Relaxed structures from a DFT study of interstitial H near the interface of amorphous SiO2 on amorphous InGaZnO4 (model 2)

They can include metastable forms and reference structures, such as a clean host or a free molecule. Learned potentials proposed many of the starting structures, and made any amorphous part.

A periodic cell (Ga20HIn20O150Si35Zn20, charge +1), relaxed in r2SCAN:
246
Lattice="11 0 0 0 11 0 0 0 26.7144" pbc="T T T"
In 10.994 9.029 0.048
In 8.418 5.814 0.102
Zn 9.028 1.156 0.225
O 6.993 1.469 0.151
O 3.524 9.039 0.156
O 7.247 3.97 0.538
Zn 10.731 3.514 0.599
O 6.712 6.923 0.748
O 6.782 9.493 0.906
Zn 5.892 0.188 0.953
O 9.74 10.535 0.982
Ga 2.547 10.508 1.094
Zn 2.664 7.548 1.231
O 9.725 7.786 1.265
Zn 2.363 2.537 1.705
O 3.955 6.224 1.691
O 4.231 0.047 1.781
O 9.557 2.406 1.797
O 1.44 9.167 1.81
O 1.031 4.069 2.002
O 1.625 0.837 2.148
O 9.088 5.322 2.096
In 8.485 9.212 2.24
Zn 10.713 6.556 2.337
Zn 10.569 0.705 2.428
In 7.893 3.433 2.562
In 5.719 6.653 2.585
O 3.508 3.295 2.994
O 1.486 6.823 2.95
In 2.83 5.223 3.173
O 6.611 1.986 3.342
Ga 4.569 10.247 3.439
O 7.467 7.633 3.452
O 8.947 10.784 3.53
O 6.752 5.059 3.636
Ga 1.642 8.584 3.625
O 3.548 8.736 3.702
In 0.047 3.575 3.756
Ga 8.494 5.981 3.822
O 6.364 10.168 3.763
Zn 4.829 2.37 4.002
Zn 1.926 0.811 4.228
O 0.166 1.615 4.25
Ga 7.374 0.644 4.387
O 9.145 4.061 4.385
O 4.435 6.235 4.424
O 10.061 6.752 4.411
O 3.862 0.606 4.47
O 0.931 9.996 4.62
Zn 10.096 0.076 5.134
O 1.537 4.614 5.065
Zn 6.884 8.67 5.109
Ga 5.736 5.127 5.315
Ga 3.729 7.696 5.452
O 1.807 7.767 5.549
O 8.618 1.307 5.626
O 4.586 3.615 5.597
O 5.024 8.998 5.978
Ga 2.77 3.573 6.09
In 0.273 6.321 6.057
O 6.658 6.733 6.125
O 8.29 9.56 6.124
O 6.154 0.957 6.23
O 2.382 1.754 6.278
In 9.006 3.212 6.359
O 7.047 4.223 6.403
In 4.284 0.069 6.492
Ga 1.102 9.458 6.459
O 10.972 10.93 6.929
O 9.566 5.296 7.067
O 3.982 6.663 7.053
Zn 6.119 2.684 7.227
Zn 7.827 0.362 7.262
O 10.871 2.967 7.33
Ga 7.752 5.791 7.298
O 2.687 9.878 7.282
Ga 0.889 1.446 7.383
Zn 5.575 7.738 7.486
O 10.89 8.3 7.465
Ga 9.084 8.85 7.577
O 2.797 4.054 7.86
O 8.025 2.248 8.101
O 1.096 6.087 8.162
Ga 2.979 5.866 8.334
O 8.278 7.388 8.367
Zn 10.956 4.502 8.474
O 4.434 0.598 8.591
Zn 3.331 2.453 8.848
O 8.379 10.113 8.804
O 5.402 3.058 8.984
O 7.134 5.298 9.048
O 1.64 1.416 9.071
O 5.444 8.7 9.071
Ga 0.678 7.775 9.219
In 3.577 9.693 9.163
O 2.578 7.768 9.623
Ga 8.6 2.685 9.765
Ga 8.686 6.157 9.791
Ga 5.632 4.636 9.899
O 4.082 5.671 9.851
O 9.497 4.38 9.999
Zn 9.839 10.582 10.027
O 0.431 9.482 10.09
O 9.956 1.512 10.165
O 10.425 6.883 10.285
In 7.082 8.944 10.278
In 5.313 1.342 10.396
Ga 0.683 2.034 10.489
O 3.691 2.591 10.84
O 1.123 3.84 10.765
O 7.36 2.147 11.076
Ga 3.678 7.086 11.14
O 3.499 10.573 11.063
O 7.94 7.113 11.199
O 6.123 10.611 11.318
Zn 10.848 5.144 11.389
Ga 2.811 3.943 11.609
O 8.748 9.725 11.558
O 5.91 4.723 11.736
In 1.578 10.081 11.72
O 5.324 7.818 11.834
O 0.89 1.075 12.029
O 2.961 5.71 12.261
In 9.66 7.937 12.323
In 7.68 0.418 12.421
O 2.757 8.315 12.383
Zn 6.917 3.361 12.658
In 4.507 9.634 12.682
In 6.703 6.381 12.766
O 10.836 6.268 12.898
Zn 1.511 7.076 13.248
O 0.297 9.056 13.302
O 2.643 3.413 13.379
O 6.18 1.808 13.476
O 8.101 4.669 13.521
O 8.98 0.841 13.866
In 1.364 1.774 13.873
O 8.188 7.495 13.881
O 2.284 10.676 13.85
O 10.49 3.496 13.958
H 0.139 4.214 14.037
O 5.538 10.469 14.227
In 3.489 5.056 14.275
O 5.29 6.204 14.406
Si 1.058 9.857 14.519
Si 9.105 4.133 14.685
Si 5.59 0.994 14.761
O 0.094 0.035 15.087
O 2.165 6.451 15.123
Si 9.458 0.042 15.158
O 4.135 1.571 15.222
O 8.865 9.552 15.226
Si 8.134 8.135 15.372
O 8.242 3.058 15.508
O 4.001 8.216 15.593
O 1.682 2.517 15.707
Si 5.285 7.235 15.697
O 1.429 8.877 15.729
O 9.735 5.146 15.791
O 6.563 8.177 15.763
O 6.543 1.174 16.074
Si 2.515 7.741 16.073
Si 3.19 2.448 16.187
O 3.901 4.008 16.186
O 9.108 0.786 16.536
Si 7.922 1.874 16.559
O 8.827 7.365 16.599
O 5.108 6.242 16.961
Si 9.327 5.937 17.154
Si 4.647 4.782 17.469
O 3.172 1.972 17.707
O 2.549 7.538 17.655
O 5.891 3.912 17.927
O 8.176 5.131 17.949
O 7.941 2.456 18.059
O 10.52 6.215 18.2
O 0.747 0.81 18.429
Si 7.378 3.873 18.576
O 3.604 4.891 18.664
Si 2.014 1.796 18.824
Si 2.568 7.95 19.226
O 1.399 3.219 19.276
O 9.865 9.797 19.273
O 2.979 9.489 19.471
Si 10.848 0.077 19.584
Si 10.844 6.58 19.758
O 1.119 7.562 19.798
O 2.886 1.11 20.004
O 3.639 7.08 20.047
O 7.379 3.902 20.18
Si 3.784 5.487 20.176
O 9.914 1.164 20.363
O 0.12 5.173 20.53
O 9.678 7.456 20.478
Si 9.279 9.021 20.625
Si 2.55 10.63 20.555
Si 1.254 4.016 20.681
O 5.253 5.259 20.723
O 0.952 10.536 20.652
O 7.686 9.085 20.972
O 2.648 4.764 21.057
Si 6.476 4.475 21.403
Si 9.377 0.624 21.807
O 0.98 2.881 21.797
O 7.755 0.573 21.904
O 9.809 10.013 21.852
O 3.181 10.498 22.005
Si 7.228 10.045 22.231
O 5.84 3.263 22.254
O 7.307 5.503 22.293
O 5.638 9.899 22.326
O 10.026 1.545 22.959
Si 4.393 10.626 23.041
Si 0.455 2.281 23.195
O 4.87 1.119 23.414
O 9.604 5.007 23.413
O 8.8 7.43 23.374
Si 8.248 5.906 23.541
Si 5.297 2.651 23.627
O 7.832 9.764 23.718
O 1.382 1.229 24.03
O 3.942 3.385 24.193
O 0.467 3.496 24.243
O 0.931 6.022 24.279
Si 8.862 8.695 24.384
O 3.884 9.928 24.395
Si 10.768 4.911 24.503
O 6.458 2.854 24.753
O 3.208 7.355 24.805
O 10.306 9.194 24.831
O 7.556 5.665 24.951
Si 2.047 6.383 25.393
O 5.577 8.32 25.448
Si 3.996 8.66 25.376
Si 1.211 1.267 25.656
Si 3.46 3.538 25.725
O 8.157 8.217 25.797
O 2.74 4.97 25.927
O 10.236 4.923 26.058
O 10.791 1.83 26.2
O 2.385 2.365 26.261
O 1.539 10.806 26.259
Si 6.372 2.932 26.374
Si 6.731 8.263 26.545
O 1.295 7.156 26.599
O 4.763 3.195 26.677

A periodic cell (Ga20HIn20O150Si35Zn20, net moment 1 μB), relaxed in r2SCAN:
246
Lattice="11 0 0 0 11 0 0 0 26.7144" pbc="T T T"
O 6.988 1.45 0.141
In 8.412 5.798 0.107
O 3.512 9.043 0.144
In 10.989 9.025 0.061
Zn 9.024 1.149 0.231
O 7.249 3.956 0.53
Zn 10.725 3.506 0.615
O 6.71 6.916 0.744
O 6.792 9.491 0.904
Zn 5.903 0.189 0.999
O 9.741 10.533 0.989
Ga 2.539 10.513 1.1
Zn 2.654 7.554 1.24
O 9.718 7.785 1.273
Zn 2.35 2.545 1.732
O 3.954 6.24 1.693
O 4.224 0.04 1.785
O 9.532 2.398 1.781
O 1.431 9.169 1.808
O 1.016 4.064 2.012
O 1.617 0.842 2.148
O 9.073 5.32 2.105
In 8.483 9.217 2.263
Zn 10.554 0.721 2.446
Zn 10.693 6.556 2.367
In 7.89 3.435 2.581
In 5.718 6.659 2.595
O 1.478 6.83 2.941
O 3.536 3.326 2.961
In 2.834 5.241 3.191
O 6.596 1.987 3.335
O 7.465 7.637 3.462
Ga 4.555 10.254 3.454
O 8.93 10.807 3.537
Ga 1.614 8.587 3.637
O 6.744 5.064 3.652
O 3.519 8.752 3.708
In 0.055 3.608 3.798
Ga 8.483 5.977 3.849
O 6.354 10.179 3.756
Zn 4.819 2.394 4.011
Zn 1.907 0.818 4.249
O 0.155 1.631 4.247
Ga 7.353 0.663 4.416
O 9.135 4.066 4.406
O 4.438 6.256 4.428
O 10.056 6.742 4.434
O 3.848 0.628 4.468
O 0.902 10.008 4.619
Zn 10.079 0.09 5.146
O 1.541 4.638 5.076
Zn 6.876 8.678 5.119
Ga 5.732 5.147 5.342
Ga 3.706 7.714 5.453
O 8.621 1.338 5.641
O 4.575 3.633 5.604
O 1.779 7.775 5.551
O 5.016 9.011 5.968
Ga 2.764 3.606 6.116
In 0.243 6.324 6.122
O 8.296 9.562 6.116
O 6.162 0.967 6.208
O 6.657 6.746 6.161
O 2.36 1.788 6.28
In 9.019 3.24 6.407
O 7.037 4.24 6.429
In 4.283 0.084 6.485
Ga 1.079 9.466 6.467
O 10.964 10.953 6.937
O 3.958 6.67 7.037
O 9.555 5.293 7.148
Zn 6.117 2.69 7.24
Zn 7.83 0.383 7.269
O 2.676 9.897 7.253
Ga 0.882 1.465 7.4
O 10.866 2.991 7.426
Ga 7.741 5.801 7.354
Zn 5.543 7.751 7.49
O 10.878 8.315 7.491
Ga 9.066 8.851 7.585
O 2.771 4.103 7.882
O 8.015 2.266 8.121
O 1.05 6.099 8.228
Ga 2.95 5.931 8.353
O 8.285 7.397 8.415
O 4.419 0.627 8.561
Zn 10.994 4.491 8.641
Zn 3.327 2.497 8.839
O 8.359 10.136 8.789
O 5.388 3.071 8.99
O 1.654 1.409 9.084
O 7.178 5.279 9.103
O 5.402 8.714 9.073
In 3.539 9.727 9.148
Ga 0.657 7.797 9.273
O 2.574 7.774 9.562
Ga 8.561 2.706 9.792
O 4.117 5.723 9.824
Ga 5.633 4.646 9.907
Ga 8.733 6.177 9.857
Zn 9.83 10.614 9.993
O 0.445 9.542 10.102
O 9.935 1.538 10.183
O 9.46 4.384 10.181
In 7.05 8.973 10.268
In 5.237 1.338 10.412
O 10.414 6.991 10.419
Ga 0.681 2.013 10.491
O 3.655 2.665 10.83
O 1.02 3.834 10.83
O 3.515 10.657 11.033
O 7.321 2.175 11.095
Ga 3.711 7.113 11.091
O 7.916 7.159 11.21
O 6.103 10.628 11.326
O 8.736 9.799 11.531
Ga 2.734 3.974 11.62
In 1.599 10.166 11.719
O 5.865 4.764 11.753
Zn 10.515 4.553 11.902
O 5.321 7.855 11.858
O 0.87 1.116 12.078
O 2.927 5.755 12.236
In 9.665 8.038 12.227
O 2.757 8.349 12.249
In 7.656 0.455 12.412
Zn 6.848 3.39 12.65
In 4.47 9.683 12.69
In 6.693 6.421 12.76
O 10.82 6.229 13.001
Zn 1.584 7.137 13.171
O 0.335 8.968 13.339
O 2.591 3.451 13.396
O 6.188 1.829 13.506
O 8.064 4.684 13.533
O 10.336 3.45 13.629
O 8.267 7.499 13.85
O 2.385 10.556 13.782
O 8.949 0.769 13.895
In 1.004 2.081 13.869
H 10.581 6.04 13.926
In 3.478 5.085 14.249
O 5.566 10.467 14.23
O 5.29 6.213 14.407
Si 1.129 9.863 14.491
Si 9.134 4.037 14.587
Si 5.6 0.986 14.77
O 0.137 0.057 14.995
O 2.16 6.531 15.069
O 4.148 1.562 15.226
Si 9.501 10.992 15.159
O 8.964 9.491 15.304
Si 8.194 8.091 15.356
O 8.308 3.018 15.518
O 4.044 8.23 15.625
O 1.639 2.505 15.722
O 9.835 5.073 15.672
Si 5.314 7.229 15.703
O 6.623 8.136 15.758
O 1.472 8.952 15.776
O 6.573 1.143 16.077
Si 3.163 2.436 16.139
Si 2.537 7.782 16.063
O 3.879 4.006 16.162
O 9.163 0.75 16.539
Si 7.961 1.823 16.548
O 8.88 7.254 16.542
O 5.127 6.225 16.962
Si 9.402 5.829 17.068
Si 4.658 4.755 17.436
O 2.56 7.501 17.636
O 3.167 1.961 17.668
O 5.917 3.89 17.875
O 8.254 5.019 17.861
O 7.944 2.386 18.059
O 10.57 6.131 18.144
O 0.753 0.779 18.398
Si 7.398 3.823 18.532
O 3.634 4.849 18.653
Si 2.019 1.77 18.784
Si 2.572 7.915 19.204
O 9.873 9.767 19.243
O 1.396 3.185 19.255
O 2.991 9.452 19.454
Si 10.858 0.045 19.554
Si 10.851 6.534 19.704
O 1.115 7.531 19.762
O 2.896 1.08 19.961
O 3.633 7.043 20.034
O 7.384 3.907 20.137
Si 3.792 5.451 20.16
O 9.928 1.131 20.339
O 9.672 7.413 20.405
O 0.126 5.141 20.504
Si 2.563 10.605 20.526
Si 9.286 8.982 20.589
O 0.965 10.505 20.621
Si 1.256 3.981 20.66
O 5.256 5.241 20.729
O 7.695 9.046 20.95
O 2.653 4.725 21.034
Si 6.492 4.457 21.382
Si 9.394 0.584 21.781
O 0.982 2.85 21.78
O 9.823 9.971 21.817
O 7.771 0.536 21.868
O 3.199 10.488 21.975
O 5.87 3.24 22.239
Si 7.24 10.013 22.209
O 7.328 5.481 22.273
O 5.649 9.874 22.305
O 10.036 1.507 22.934
Si 4.406 10.609 23.021
Si 0.458 2.256 23.183
O 4.889 1.102 23.386
O 9.614 4.994 23.403
O 8.807 7.413 23.362
Si 8.257 5.889 23.533
Si 5.314 2.634 23.614
O 7.848 9.745 23.695
O 1.383 1.212 24.024
O 3.956 3.366 24.176
O 0.465 3.48 24.22
O 0.938 6.004 24.277
Si 8.867 8.676 24.38
O 3.887 9.912 24.37
Si 10.773 4.895 24.501
O 6.47 2.836 24.743
O 3.212 7.35 24.796
O 10.31 9.173 24.831
O 7.562 5.65 24.94
Si 2.054 6.375 25.391
Si 3.994 8.657 25.374
O 5.577 8.323 25.451
Si 1.21 1.264 25.655
Si 3.467 3.524 25.711
O 8.152 8.206 25.784
O 2.756 4.96 25.907
O 10.233 4.905 26.05
O 10.789 1.829 26.189
O 2.386 2.36 26.243
O 1.537 10.803 26.256
Si 6.378 2.916 26.368
Si 6.732 8.261 26.549
O 1.299 7.147 26.592
O 4.769 3.182 26.659

A periodic cell (Ga20HIn20O150Si35Zn20, charge -1), relaxed in r2SCAN:
246
Lattice="11 0 0 0 11 0 0 0 26.7144" pbc="T T T"
O 6.988 1.453 0.13
In 8.421 5.819 0.125
O 3.502 9.036 0.138
In 10.989 9.017 0.058
Zn 9.021 1.136 0.228
O 7.244 3.966 0.524
Zn 10.715 3.498 0.623
O 6.708 6.935 0.74
O 6.796 9.513 0.905
O 9.743 10.518 0.983
Zn 5.933 0.229 1.083
Ga 2.537 10.509 1.101
Zn 2.648 7.548 1.245
O 9.707 7.757 1.247
O 3.953 6.235 1.686
O 4.221 0.03 1.788
O 9.514 2.383 1.763
Zn 2.338 2.538 1.754
O 1.423 9.164 1.8
O 1.007 4.049 2.015
O 1.609 0.833 2.142
O 9.069 5.308 2.108
In 8.485 9.203 2.263
Zn 10.545 0.718 2.449
Zn 10.683 6.549 2.379
In 7.883 3.425 2.578
In 5.713 6.658 2.595
O 3.564 3.332 2.926
O 1.476 6.826 2.929
In 2.837 5.236 3.193
O 6.583 1.952 3.291
O 7.466 7.627 3.458
Ga 4.545 10.241 3.46
O 8.925 10.8 3.528
O 6.734 5.054 3.648
Ga 1.606 8.579 3.638
O 3.511 8.739 3.695
O 6.349 10.17 3.745
In 0.057 3.615 3.822
Ga 8.476 5.963 3.857
Zn 4.815 2.384 4.002
O 0.144 1.627 4.233
Zn 1.896 0.812 4.262
Ga 7.343 0.654 4.415
O 9.119 4.058 4.403
O 4.434 6.252 4.427
O 10.054 6.734 4.425
O 3.841 0.622 4.465
O 0.892 10.005 4.615
Zn 10.068 0.084 5.146
O 1.557 4.638 5.068
Zn 6.875 8.668 5.119
Ga 5.726 5.142 5.344
Ga 3.7 7.708 5.454
O 1.777 7.774 5.542
O 8.615 1.341 5.63
O 4.574 3.62 5.592
O 5.01 9.007 5.956
Ga 2.767 3.599 6.115
In 0.239 6.323 6.128
O 8.299 9.559 6.105
O 6.16 0.963 6.194
O 6.655 6.746 6.159
O 2.345 1.782 6.265
In 9.012 3.243 6.411
O 7.026 4.24 6.436
In 4.279 0.081 6.486
Ga 1.074 9.464 6.467
O 10.958 10.954 6.935
O 3.956 6.666 7.04
Zn 6.11 2.684 7.247
O 9.543 5.296 7.156
O 2.673 9.89 7.249
Zn 7.829 0.386 7.265
Ga 0.876 1.467 7.4
O 10.867 2.998 7.42
Ga 7.731 5.803 7.364
Zn 5.537 7.754 7.491
O 10.877 8.309 7.486
Ga 9.066 8.849 7.579
O 2.779 4.095 7.879
O 8.011 2.266 8.117
O 1.054 6.098 8.235
Ga 2.952 5.921 8.359
O 8.275 7.407 8.425
O 4.413 0.631 8.557
Zn 10.989 4.493 8.65
Zn 3.331 2.494 8.845
O 8.37 10.144 8.778
O 5.393 3.065 9.002
O 1.651 1.411 9.081
O 7.174 5.284 9.115
O 5.402 8.728 9.068
In 3.53 9.731 9.152
Ga 0.664 7.796 9.278
O 2.583 7.771 9.575
Ga 8.56 2.712 9.789
O 4.11 5.71 9.836
Ga 5.632 4.641 9.92
Ga 8.737 6.18 9.864
Zn 9.856 10.61 9.973
O 0.476 9.55 10.091
O 9.932 1.538 10.173
O 9.458 4.385 10.188
In 7.067 8.973 10.249
In 5.228 1.327 10.426
O 10.417 6.998 10.423
Ga 0.677 2.017 10.487
O 3.646 2.665 10.836
O 1.015 3.838 10.832
O 3.53 10.673 11.042
O 7.33 2.184 11.102
Ga 3.705 7.118 11.095
O 7.921 7.161 11.222
O 6.125 10.617 11.337
O 8.767 9.804 11.521
Ga 2.73 3.985 11.617
In 1.61 10.176 11.73
O 5.857 4.759 11.772
Zn 10.511 4.543 11.915
O 5.319 7.839 11.858
O 0.849 1.117 12.074
O 2.91 5.769 12.24
In 9.671 8.039 12.234
O 2.766 8.371 12.273
In 7.701 0.467 12.384
Zn 6.842 3.383 12.662
In 4.507 9.681 12.674
In 6.695 6.419 12.764
O 10.82 6.222 13.011
Zn 1.577 7.153 13.178
O 2.592 3.461 13.398
O 0.337 8.965 13.372
O 6.2 1.808 13.51
O 10.337 3.428 13.646
O 8.06 4.67 13.563
O 2.351 10.612 13.801
O 8.913 0.746 13.942
In 1.031 2.065 13.87
H 10.581 6.035 13.936
O 8.267 7.5 13.867
In 3.484 5.101 14.239
O 5.53 10.454 14.268
O 5.299 6.226 14.426
Si 1.121 9.879 14.512
Si 9.139 4.017 14.602
Si 5.598 0.98 14.773
O 0.12 0.059 15.035
O 2.163 6.543 15.081
O 4.154 1.586 15.225
Si 9.49 10.979 15.196
Si 8.195 8.08 15.375
O 8.982 9.469 15.355
O 8.318 3.009 15.552
O 1.643 2.515 15.731
O 9.848 5.052 15.69
Si 5.321 7.239 15.72
O 4.051 8.238 15.658
O 6.628 8.145 15.787
O 1.489 8.974 15.799
O 6.56 1.141 16.092
Si 3.169 2.452 16.139
Si 2.54 7.79 16.073
O 3.882 4.021 16.174
O 9.144 0.73 16.58
Si 7.949 1.81 16.568
O 8.868 7.227 16.559
O 5.139 6.235 16.984
Si 9.409 5.809 17.077
Si 4.661 4.766 17.444
O 2.554 7.496 17.648
O 3.177 1.97 17.67
O 5.916 3.9 17.896
O 8.275 4.997 17.888
O 7.921 2.369 18.083
O 10.58 6.126 18.151
O 0.759 0.784 18.392
Si 7.397 3.814 18.549
O 3.634 4.858 18.662
Si 2.025 1.777 18.777
Si 2.571 7.917 19.21
O 9.879 9.767 19.235
O 1.398 3.189 19.254
Si 10.861 0.05 19.544
O 2.991 9.454 19.456
Si 10.854 6.534 19.708
O 1.115 7.537 19.776
O 2.898 1.085 19.958
O 3.628 7.048 20.05
O 7.385 3.904 20.154
Si 3.794 5.455 20.168
O 9.928 1.134 20.326
O 9.671 7.415 20.402
O 0.13 5.144 20.512
Si 2.563 10.611 20.522
Si 9.287 8.985 20.58
O 0.965 10.513 20.616
Si 1.26 3.981 20.663
O 5.259 5.25 20.737
O 7.696 9.051 20.939
O 2.656 4.724 21.041
Si 6.489 4.457 21.393
O 7.768 0.542 21.846
Si 9.391 0.59 21.768
O 0.983 2.845 21.775
O 9.823 9.977 21.805
O 3.2 10.494 21.97
O 5.857 3.236 22.236
Si 7.24 10.019 22.198
O 7.32 5.477 22.291
O 5.649 9.875 22.297
O 10.029 1.512 22.921
Si 4.406 10.607 23.02
Si 0.454 2.255 23.18
O 4.893 1.097 23.388
O 9.616 5.01 23.403
O 8.792 7.426 23.355
Si 8.257 5.898 23.543
Si 5.311 2.632 23.617
O 7.855 9.763 23.681
O 1.375 1.207 24.017
O 3.951 3.36 24.172
O 0.459 3.481 24.209
O 0.944 5.999 24.271
Si 8.865 8.687 24.376
O 3.878 9.903 24.359
Si 10.774 4.897 24.504
O 6.472 2.844 24.736
O 3.22 7.343 24.789
O 10.313 9.169 24.82
O 7.573 5.665 24.954
Si 2.059 6.372 25.387
O 5.578 8.338 25.448
Si 3.993 8.655 25.373
Si 1.208 1.259 25.651
Si 3.463 3.517 25.711
O 8.144 8.234 25.777
O 2.758 4.956 25.901
O 10.235 4.903 26.049
O 10.785 1.824 26.176
O 2.382 2.355 26.229
O 1.539 10.799 26.247
Si 6.382 2.919 26.365
O 4.77 3.176 26.649
O 1.302 7.147 26.581
Si 6.729 8.284 26.553

A periodic cell (Ga20HIn20O150Si35Zn20, charge -1), relaxed in r2SCAN:
246
Lattice="11 0 0 0 11 0 0 0 26.7144" pbc="T T T"
In 0.027 9.021 0.03
O 6.987 1.453 0.133
In 8.423 5.813 0.09
O 3.536 9.051 0.137
Zn 9.016 1.135 0.197
O 7.231 3.978 0.534
Zn 10.703 3.503 0.661
O 6.716 6.937 0.726
O 6.838 9.518 0.879
O 9.769 10.521 0.932
Zn 5.933 0.208 1.061
Ga 2.556 10.527 1.088
O 9.76 7.764 1.229
Zn 2.692 7.576 1.258
O 9.487 2.369 1.737
O 3.988 6.244 1.687
O 4.232 0.042 1.791
Zn 2.305 2.579 1.769
O 1.452 9.187 1.802
O 1.619 0.85 2.12
O 0.959 4.075 2.088
O 9.069 5.331 2.07
In 8.539 9.201 2.214
Zn 10.746 6.51 2.305
Zn 10.56 0.741 2.405
In 7.904 3.457 2.566
In 5.748 6.664 2.591
O 1.518 6.848 2.919
O 3.535 3.343 2.958
In 2.875 5.271 3.212
O 6.575 1.995 3.258
O 7.497 7.657 3.421
Ga 4.556 10.271 3.474
O 8.955 10.818 3.458
Ga 1.633 8.6 3.632
O 6.766 5.08 3.66
O 3.536 8.764 3.693
O 6.365 10.2 3.706
Ga 8.511 6 3.826
Zn 4.825 2.412 4.018
In 0.112 3.628 3.962
Zn 1.915 0.814 4.214
O 0.167 1.622 4.201
Ga 7.379 0.671 4.303
O 10.109 6.772 4.329
O 9.137 4.104 4.362
O 4.462 6.299 4.422
O 3.843 0.644 4.47
O 0.897 10.023 4.601
Zn 10.048 0.12 5.124
O 1.63 4.709 5.06
Zn 6.895 8.692 5.085
Ga 5.768 5.214 5.369
O 8.578 1.406 5.518
O 1.816 7.823 5.533
Ga 3.747 7.757 5.468
O 4.611 3.684 5.574
O 5.04 9.081 5.937
O 8.347 9.648 5.988
Ga 2.821 3.66 6.125
In 0.238 6.452 6.066
O 6.702 6.78 6.086
O 6.107 1.024 6.225
O 2.41 1.839 6.263
In 8.905 3.318 6.356
In 4.247 0.148 6.527
O 7.001 4.321 6.545
Ga 1.066 9.532 6.458
O 10.98 0.04 6.898
O 10.922 3.14 6.93
O 9.521 5.466 6.986
O 4.044 6.739 7.047
Zn 7.809 0.401 7.173
Ga 0.853 1.597 7.293
Zn 6.091 2.716 7.288
O 2.668 9.904 7.261
O 10.83 8.359 7.407
Ga 7.755 5.925 7.461
Zn 5.647 7.859 7.484
Ga 9.01 8.887 7.5
O 2.847 4.17 7.877
O 8.012 2.21 8.014
O 1.105 6.156 8.101
Zn 10.981 4.555 8.307
O 7.924 7.644 8.286
Ga 3.022 6 8.361
O 4.291 0.713 8.607
O 8.431 10.217 8.698
Zn 3.293 2.561 8.898
O 1.472 1.753 9.017
O 5.373 8.86 9.046
O 5.456 3.08 9.072
O 7.278 5.303 9.217
Ga 0.639 7.771 9.232
In 3.477 9.748 9.185
O 9.633 4.134 9.584
O 2.581 7.716 9.577
Ga 8.573 2.612 9.686
O 4.196 5.751 9.831
Zn 9.963 10.528 9.89
Ga 5.694 4.665 9.983
O 0.635 9.559 9.997
In 7.163 8.905 10.106
O 9.88 1.427 10.193
O 10.271 7.041 10.201
Ga 8.842 5.775 10.26
In 5.224 1.354 10.471
Ga 0.521 2.187 10.515
O 3.649 2.718 10.852
O 7.385 2.193 11.084
O 0.946 3.91 11.074
Ga 3.671 7.105 11.125
O 3.512 10.71 11.061
O 7.886 7.184 11.202
O 6.184 10.605 11.24
O 8.842 9.755 11.407
Ga 2.697 3.979 11.7
H 8.965 4.97 11.747
O 5.957 4.724 11.828
O 5.296 7.81 11.8
In 1.579 10.239 11.797
O 0.845 1.188 12.007
In 7.804 0.427 12.278
Zn 10.588 4.714 12.285
O 2.961 5.771 12.259
In 9.65 7.979 12.265
O 2.767 8.439 12.326
In 4.605 9.654 12.556
Zn 6.965 3.36 12.764
In 6.669 6.442 12.767
O 10.865 6.461 12.962
Zn 1.526 7.236 13.223
O 0.277 9.184 13.293
O 6.185 1.717 13.379
O 2.654 3.484 13.472
O 10.363 3.294 13.718
In 1.133 2.009 13.887
O 8.173 7.439 13.878
O 2.087 10.932 13.923
O 7.987 4.465 13.976
O 8.433 0.005 14.123
In 3.47 5.167 14.285
O 5.311 10.451 14.254
O 5.254 6.331 14.424
Si 0.939 10.008 14.559
Si 5.519 0.983 14.679
Si 9.231 3.811 14.793
O 4.107 1.684 15.108
O 2.191 6.604 15.092
O 10.838 0.028 15.185
Si 9.279 10.573 15.385
Si 8.162 7.815 15.453
O 9.256 8.975 15.648
O 8.643 2.585 15.676
Si 5.288 7.336 15.732
O 4.029 8.344 15.697
O 1.449 9.025 15.729
O 1.636 2.574 15.766
O 6.618 8.216 15.796
O 9.987 4.772 15.896
O 6.408 1.201 16.026
Si 3.176 2.503 16.116
Si 2.515 7.874 16.058
O 3.915 4.065 16.179
Si 7.852 1.561 16.633
O 8.461 6.693 16.563
O 8.748 0.23 16.758
O 5.073 6.321 16.983
Si 9.443 5.58 17.183
Si 4.752 4.804 17.414
O 3.221 1.972 17.637
O 2.473 7.576 17.634
O 6.112 4.037 17.713
O 7.742 2.132 18.143
O 10.558 6.284 18.135
O 8.612 4.636 18.192
O 0.776 0.819 18.392
Si 7.421 3.639 18.587
Si 2.063 1.806 18.745
O 3.814 4.773 18.706
O 1.442 3.22 19.231
Si 2.568 7.95 19.198
O 9.923 9.792 19.259
O 2.995 9.482 19.47
Si 10.883 0.092 19.551
Si 10.861 6.582 19.709
O 1.145 7.551 19.831
O 2.933 1.118 19.933
O 3.674 7.062 19.949
O 7.191 3.722 20.172
Si 3.841 5.482 20.165
O 9.932 1.167 20.331
O 9.695 7.453 20.447
O 0.123 5.158 20.464
Si 2.585 10.657 20.516
Si 1.275 4.02 20.631
Si 9.316 9.023 20.598
O 0.987 10.586 20.639
O 5.256 5.338 20.87
O 7.721 9.099 20.949
O 2.653 4.793 21.007
Si 6.44 4.41 21.422
Si 9.415 0.626 21.781
O 1.015 2.895 21.769
O 9.846 10.016 21.828
O 7.794 0.578 21.9
O 3.229 10.55 21.962
Si 7.266 10.048 22.218
O 5.761 3.229 22.281
O 7.404 5.359 22.265
O 5.675 9.909 22.321
O 10.068 1.555 22.924
Si 4.412 10.612 23.034
Si 0.5 2.287 23.171
O 8.776 7.399 23.328
O 9.676 5.008 23.416
O 4.881 1.083 23.491
Si 8.29 5.855 23.519
Si 5.269 2.629 23.67
O 7.879 9.751 23.697
O 1.403 1.224 24.02
O 3.912 3.356 24.226
O 0.522 3.492 24.23
O 0.98 6.01 24.303
O 3.851 9.859 24.332
Si 8.884 8.652 24.355
Si 10.819 4.898 24.525
O 6.447 2.868 24.765
O 3.271 7.304 24.833
O 10.342 9.111 24.794
O 7.591 5.626 24.926
Si 2.087 6.365 25.427
O 5.608 8.364 25.432
Si 4.017 8.647 25.373
Si 1.206 1.268 25.651
Si 3.45 3.511 25.766
O 8.173 8.19 25.766
O 2.75 4.949 25.978
O 10.264 4.903 26.066
O 10.784 1.832 26.176
O 1.546 10.801 26.238
O 2.368 2.354 26.28
Si 6.37 2.921 26.39
Si 6.757 8.283 26.535
O 1.332 7.16 26.61
O 4.759 3.163 26.697
